Relaxed structures: Fd-3m ZnGa2O4(110) on P21/c SrBiO3(010)

1 cell of ZnGa2O4(110) on 1 of SrBiO3(010), with [1-10] along [100]; the film is strained by +1.9% and +0.9% in the plane and −1.0% along its normal. The learned potential PET-MAD placed the film on the substrate, for up to three pairs of terminations. DFT then relaxed up to 6 Å on each side of the interface, with the rest of the substrate held and the rest of the film rigid, and the same atoms of each slab alone.

The interface (16 Bi, 28 Ga, 104 O, 16 Sr and 14 Zn atoms), relaxed in r2SCAN+rVV10:
178
Lattice="5.9366 0 0 0 8.4787 0 0 0 57.6" pbc="T T F"
O 2.196 4.132 6.589
O 2.017 0.178 6.662
O 5.594 2.022 7.247
Bi 0.302 4.194 7.336
Sr 3.011 6.359 7.26
Bi 0.252 0.072 7.644
Sr 3.162 2.161 7.635
O 0.532 6.455 7.703
O 4.297 8.163 8.49
O 4.075 4.813 8.879
O 1.095 3.921 9.353
O 0.988 0.391 9.525
O 3.486 2.247 10.226
Sr 5.824 6.309 10.202
Bi 2.941 4.277 10.504
Bi 2.954 0.021 10.55
Sr 0.01 2.209 10.847
O 2.315 6.28 10.811
O 4.687 4.677 11.692
O 4.83 7.989 11.826
O 1.862 3.75 12.277
O 1.718 0.437 12.411
O 5.32 2.019 13.326
Sr 3.046 6.366 13.271
Bi 0 0 13.582
Bi 0 4.239 13.582
O 0.617 6.46 13.837
Sr 2.891 2.113 13.892
O 4.218 8.042 14.752
O 4.075 4.729 14.886
O 1.107 0.489 15.337
O 1.25 3.802 15.471
Sr 5.859 6.352 16.332
O 3.585 2.22 16.387
Bi 2.968 0 16.642
Bi 2.968 4.239 16.642
O 2.352 6.259 16.897
Sr 0.078 2.127 16.952
O 4.687 4.677 17.812
O 4.83 7.989 17.947
O 1.862 3.75 18.398
O 1.718 0.437 18.532
O 5.32 2.019 19.447
Sr 3.046 6.366 19.392
Bi 0 0 19.702
Bi 0 4.239 19.702
Sr 2.891 2.113 20.012
O 0.617 6.46 19.957
O 4.218 8.042 20.873
O 4.075 4.729 21.007
O 1.107 0.489 21.458
O 1.25 3.802 21.592
O 3.585 2.22 22.507
Sr 5.859 6.352 22.452
Bi 2.968 0 22.763
Bi 2.968 4.239 22.763
O 2.352 6.259 23.018
Sr 0.078 2.127 23.073
O 4.687 4.677 23.933
O 4.83 7.989 24.067
O 1.862 3.75 24.518
O 1.718 0.437 24.652
O 5.326 2.026 25.524
Sr 3.04 6.363 25.469
Bi 5.934 0.016 25.83
Bi 0.03 4.234 25.86
Sr 2.905 2.101 26.048
O 0.619 6.479 26.122
O 4.191 8.025 26.93
O 4.081 4.796 27.111
O 1.308 3.609 27.645
O 0.976 0.489 27.686
O 3.61 2.187 28.525
Sr 5.623 6.548 28.577
Bi 2.909 0.068 28.804
Bi 2.984 4.156 28.775
O 2.207 6.181 28.971
Sr 5.857 2.256 29.562
O 4.68 4.584 29.949
O 1.748 4.069 30.514
O 4.709 8.231 30.477
O 1.735 8.217 30.668
Ga 1.847 5.979 30.794
Zn 4.737 5.108 31.872
O 0.407 6.285 31.929
Ga 0.241 8.356 31.905
O 0.242 1.826 31.969
O 3.398 1.812 31.983
O 3.163 6.312 32.04
Ga 3.295 8.39 31.951
Zn 1.857 2.89 32.161
O 4.768 8.412 33.247
Ga 4.771 2.002 33.293
O 1.769 8.198 33.283
O 4.757 4.001 33.483
Ga 1.785 6.273 33.493
O 1.785 4.248 33.554
Zn 1.786 0.953 34.835
O 0.16 2.105 34.835
O 3.41 2.104 34.842
Ga 0.296 4.091 34.853
Ga 3.274 4.091 34.857
O 0.416 6.107 34.868
O 3.15 6.109 34.885
Zn 4.751 7.278 34.85
O 4.751 3.993 36.177
O 1.783 4.216 36.178
Ga 4.752 1.984 36.301
Ga 1.783 6.224 36.299
O 1.783 8.233 36.425
O 4.75 8.454 36.425
O 0.169 1.87 37.757
O 3.398 1.871 37.755
Zn 1.783 3.029 37.757
Zn 4.751 5.181 37.756
O 0.428 6.34 37.757
O 3.137 6.34 37.755
Ga 0.299 8.344 37.757
Ga 3.266 8.344 37.757
O 1.782 8.232 39.089
O 4.751 8.456 39.089
Ga 4.751 1.985 39.211
Ga 1.784 6.223 39.213
O 4.752 3.994 39.337
O 1.782 4.215 39.337
Zn 1.783 0.942 40.667
O 0.169 2.101 40.667
O 3.397 2.1 40.669
Ga 0.298 4.105 40.669
Ga 3.268 4.104 40.669
O 0.43 6.11 40.667
O 3.137 6.109 40.669
Zn 4.752 7.268 40.669
O 4.751 3.993 42.001
O 1.783 4.216 42.001
Ga 4.752 1.984 42.125
Ga 1.783 6.224 42.123
O 1.783 8.233 42.249
O 4.75 8.454 42.249
O 0.169 1.87 43.581
O 3.398 1.871 43.579
Zn 1.783 3.029 43.581
Zn 4.751 5.181 43.579
O 0.428 6.34 43.581
O 3.137 6.34 43.579
Ga 0.299 8.344 43.581
Ga 3.266 8.344 43.581
O 1.782 8.232 44.912
O 4.751 8.456 44.913
Ga 4.751 1.985 45.035
Ga 1.784 6.223 45.036
O 4.752 3.994 45.161
O 1.782 4.215 45.161
Zn 1.782 1.037 46.422
O 0.14 2.101 46.499
O 3.424 2.101 46.499
Ga 0.313 4.06 46.483
Ga 3.253 4.059 46.483
O 0.4 6.102 46.461
O 3.166 6.102 46.46
Zn 4.752 7.31 46.495
O 4.751 3.987 47.829
O 1.783 4.247 47.82
Ga 1.783 6.215 47.842
O 1.784 8.201 47.909
Ga 4.753 2.044 48.144
O 4.753 8.426 48.195
Zn 4.752 5.407 49.039
O 0.373 6.426 49.301
O 3.195 6.427 49.298
Ga 0.44 8.46 49.273
Ga 3.129 8.461 49.27
O 0.271 1.824 49.362
O 3.298 1.824 49.362
Zn 1.785 3.086 49.664
Ga 1.787 6.152 50.612
O 1.786 8.054 50.664
O 1.784 4.454 51.015

The strained slab of Fd-3m ZnGa2O4(110) alone (28 Ga, 56 O and 14 Zn atoms), relaxed in r2SCAN+rVV10:
98
Lattice="5.9366 0 0 0 8.4787 0 0 0 34.56" pbc="T T F"
O 1.784 4.457 6.936
Ga 1.784 6.156 7.335
O 1.784 8.057 7.277
Zn 1.784 3.098 8.294
O 0.274 1.829 8.597
O 3.294 1.829 8.596
O 0.381 6.424 8.649
O 3.187 6.424 8.649
Ga 0.441 8.466 8.672
Ga 3.126 8.466 8.672
Zn 4.752 5.419 8.919
O 4.752 8.424 9.749
Ga 4.752 2.044 9.808
O 1.784 8.203 10.036
O 4.752 3.99 10.122
O 1.784 4.244 10.13
Ga 1.784 6.215 10.104
Zn 1.784 1.033 11.521
O 0.143 2.102 11.452
O 3.425 2.102 11.452
Ga 0.313 4.061 11.467
Ga 3.254 4.061 11.467
O 0.402 6.103 11.488
O 3.165 6.103 11.487
Zn 4.752 7.31 11.452
O 4.752 3.991 12.788
O 1.784 4.215 12.789
Ga 4.753 1.982 12.912
Ga 1.783 6.223 12.91
O 1.784 8.232 13.037
O 4.751 8.452 13.036
O 0.17 1.868 14.368
O 3.399 1.869 14.366
Zn 1.784 3.027 14.368
Zn 4.752 5.18 14.367
O 0.429 6.338 14.368
O 3.138 6.338 14.366
Ga 0.3 8.342 14.368
Ga 3.267 8.343 14.368
O 1.783 8.23 15.7
O 4.752 8.454 15.7
Ga 4.752 1.984 15.822
Ga 1.785 6.222 15.824
O 4.752 3.992 15.948
O 1.783 4.213 15.948
Zn 1.784 0.94 17.279
O 0.169 2.099 17.278
O 3.398 2.099 17.28
Ga 0.299 4.103 17.28
Ga 3.268 4.103 17.28
O 0.43 6.108 17.278
O 3.138 6.107 17.28
Zn 4.752 7.266 17.28
O 4.752 3.991 18.612
O 1.784 4.215 18.612
Ga 4.753 1.982 18.736
Ga 1.783 6.223 18.734
O 1.784 8.232 18.86
O 4.751 8.452 18.86
O 0.17 1.868 20.192
O 3.399 1.869 20.19
Zn 1.784 3.027 20.192
Zn 4.752 5.18 20.191
O 0.429 6.338 20.192
O 3.138 6.338 20.19
Ga 0.3 8.342 20.192
Ga 3.267 8.343 20.192
O 1.783 8.23 21.524
O 4.752 8.454 21.524
Ga 4.752 1.984 21.646
Ga 1.785 6.222 21.648
O 4.752 3.992 21.772
O 1.783 4.213 21.772
Zn 1.783 1.035 23.033
O 0.141 2.1 23.11
O 3.425 2.099 23.11
Ga 0.313 4.058 23.094
Ga 3.254 4.058 23.094
O 0.401 6.101 23.072
O 3.167 6.101 23.071
Zn 4.752 7.309 23.106
O 4.752 3.986 24.44
O 1.784 4.245 24.431
Ga 1.784 6.213 24.453
O 1.784 8.199 24.52
Ga 4.753 2.042 24.755
O 4.754 8.424 24.806
Zn 4.753 5.405 25.651
O 0.374 6.424 25.912
O 3.196 6.425 25.909
Ga 0.441 8.459 25.884
Ga 3.13 8.46 25.882
O 0.272 1.823 25.974
O 3.299 1.822 25.973
Zn 1.786 3.084 26.275
Ga 1.788 6.151 27.223
O 1.786 8.052 27.276
O 1.784 4.452 27.626

The interface (16 Bi, 28 Ga, 104 O, 16 Sr and 14 Zn atoms), relaxed in r2SCAN+rVV10:
178
Lattice="5.9366 0 0 0 8.4787 0 0 0 60.48" pbc="T T F"
O 4.599 4.269 7.632
O 1.898 3.98 7.921
Sr 3.134 6.045 8.419
Bi 0.159 0.109 8.866
Bi 0.197 4.249 8.912
Sr 3.337 2.408 8.968
O 0.584 6.333 9.111
O 4.066 8.331 9.169
O 5.718 2.246 9.44
O 4.115 4.814 10.277
O 0.832 0.131 10.872
O 1.094 4.112 10.898
O 3.363 2.263 11.573
Sr 5.891 6.328 11.631
Bi 2.847 0.009 11.898
Bi 2.949 4.298 11.928
Sr 5.91 2.176 12.074
O 2.368 6.308 12.256
O 4.687 4.677 13.067
O 4.83 7.989 13.201
O 1.862 3.75 13.652
O 1.718 0.437 13.786
Sr 3.046 6.366 14.646
O 5.32 2.019 14.701
Bi 0 0 14.956
Bi 0 4.239 14.956
O 0.617 6.46 15.212
Sr 2.891 2.113 15.266
O 4.218 8.042 16.127
O 4.075 4.729 16.261
O 1.107 0.489 16.712
O 1.25 3.802 16.846
Sr 5.859 6.352 17.707
O 3.585 2.22 17.761
Bi 2.968 0 18.017
Bi 2.968 4.239 18.017
Sr 0.078 2.127 18.327
O 2.352 6.259 18.272
O 4.687 4.677 19.187
O 4.83 7.989 19.321
O 1.862 3.75 19.772
O 1.718 0.437 19.907
O 5.32 2.019 20.822
Sr 3.046 6.366 20.767
Bi 0 0 21.077
Bi 0 4.239 21.077
O 0.617 6.46 21.332
Sr 2.891 2.113 21.387
O 4.218 8.042 22.248
O 4.075 4.729 22.382
O 1.107 0.489 22.833
O 1.25 3.802 22.967
Sr 5.859 6.352 23.827
O 3.585 2.22 23.882
Bi 2.968 0 24.137
Bi 2.968 4.239 24.137
Sr 0.078 2.127 24.447
O 2.352 6.259 24.393
O 4.687 4.677 25.308
O 4.83 7.989 25.442
O 1.862 3.75 25.893
O 1.718 0.437 26.027
O 5.396 2.054 26.922
Sr 2.991 6.384 26.991
Bi 5.929 0.023 27.182
Bi 5.919 4.268 27.207
Sr 2.954 2.095 27.368
O 0.505 6.492 27.467
O 4.049 8.265 28.177
O 4.122 4.688 28.548
O 1.272 0.576 28.81
O 1.186 4.065 29.382
O 3.522 2.162 29.731
Sr 0.052 6.28 30.047
Bi 2.992 0.124 30.124
O 2.495 6.588 30.086
Bi 3.033 4.273 30.328
Sr 0.07 2.065 30.405
O 4.926 8.275 30.756
O 1.842 0.721 31.71
O 5.111 1.755 32.503
O 5.35 6.258 32.519
Ga 5.27 8.408 32.591
Zn 2.271 0.741 33.679
O 0.889 4.179 33.8
O 3.68 4.218 33.774
O 3.849 8.014 33.824
Zn 5.244 3.042 33.858
Ga 3.907 6.05 33.923
O 0.664 8.068 33.92
Ga 0.685 6.035 33.959
O 2.285 6.054 35.019
Ga 2.29 3.923 35.06
O 2.284 1.948 35.265
O 5.243 6.242 35.285
Ga 5.24 8.248 35.331
O 5.24 1.75 35.408
Ga 0.799 1.885 36.681
Ga 3.75 1.885 36.685
O 0.951 3.86 36.665
O 3.601 3.862 36.66
Zn 2.27 7.178 36.673
O 3.868 8.35 36.713
O 0.677 8.354 36.73
Zn 5.245 4.936 36.773
O 5.242 1.761 38.013
O 2.273 1.984 38.013
Ga 2.274 3.993 38.137
Ga 5.241 8.231 38.135
O 2.272 6.002 38.261
O 5.242 6.222 38.261
Zn 2.273 0.796 39.592
Zn 5.242 2.948 39.593
O 0.92 4.106 39.591
O 3.628 4.107 39.593
Ga 0.788 6.111 39.593
Ga 3.758 6.112 39.593
O 0.659 8.116 39.591
O 3.887 8.116 39.593
O 2.273 6 40.925
O 5.241 6.224 40.925
Ga 2.273 3.992 41.047
Ga 5.242 8.232 41.049
O 5.241 1.762 41.173
O 2.273 1.983 41.173
Ga 0.79 1.873 42.505
Ga 3.757 1.872 42.505
O 0.919 3.877 42.504
O 3.627 3.876 42.503
Zn 5.241 5.035 42.503
Zn 2.273 7.188 42.505
O 0.659 8.347 42.505
O 3.888 8.346 42.503
O 5.242 1.761 43.837
O 2.273 1.984 43.836
Ga 2.274 3.993 43.96
Ga 5.241 8.231 43.959
O 2.272 6.002 44.085
O 5.242 6.222 44.085
Zn 2.273 0.796 45.415
Zn 5.242 2.948 45.417
O 0.92 4.106 45.415
O 3.628 4.107 45.416
Ga 0.788 6.111 45.417
Ga 3.758 6.112 45.416
O 0.659 8.116 45.415
O 3.887 8.116 45.416
O 2.273 6 46.749
O 5.241 6.224 46.748
Ga 2.273 3.992 46.871
Ga 5.242 8.232 46.872
O 5.241 1.762 46.996
O 2.273 1.983 46.997
Ga 0.775 1.917 48.319
Ga 3.771 1.917 48.319
O 0.946 3.876 48.335
O 3.599 3.876 48.335
Zn 5.241 4.94 48.258
Zn 2.274 7.145 48.33
O 0.688 8.354 48.296
O 3.859 8.354 48.296
O 5.242 1.73 49.656
O 2.273 1.99 49.665
O 5.242 6.255 49.745
Ga 5.241 8.241 49.678
Ga 2.275 3.933 49.979
O 2.275 6.03 50.031
Zn 2.274 0.57 50.875
Ga 0.651 5.995 51.106
Ga 3.899 5.995 51.109
O 0.717 8.029 51.134
O 3.832 8.03 51.137
O 0.82 4.153 51.198
O 3.73 4.153 51.198
Zn 5.244 2.891 51.5
Ga 5.246 8.303 52.447
O 5.244 6.402 52.5
O 5.242 1.523 52.85
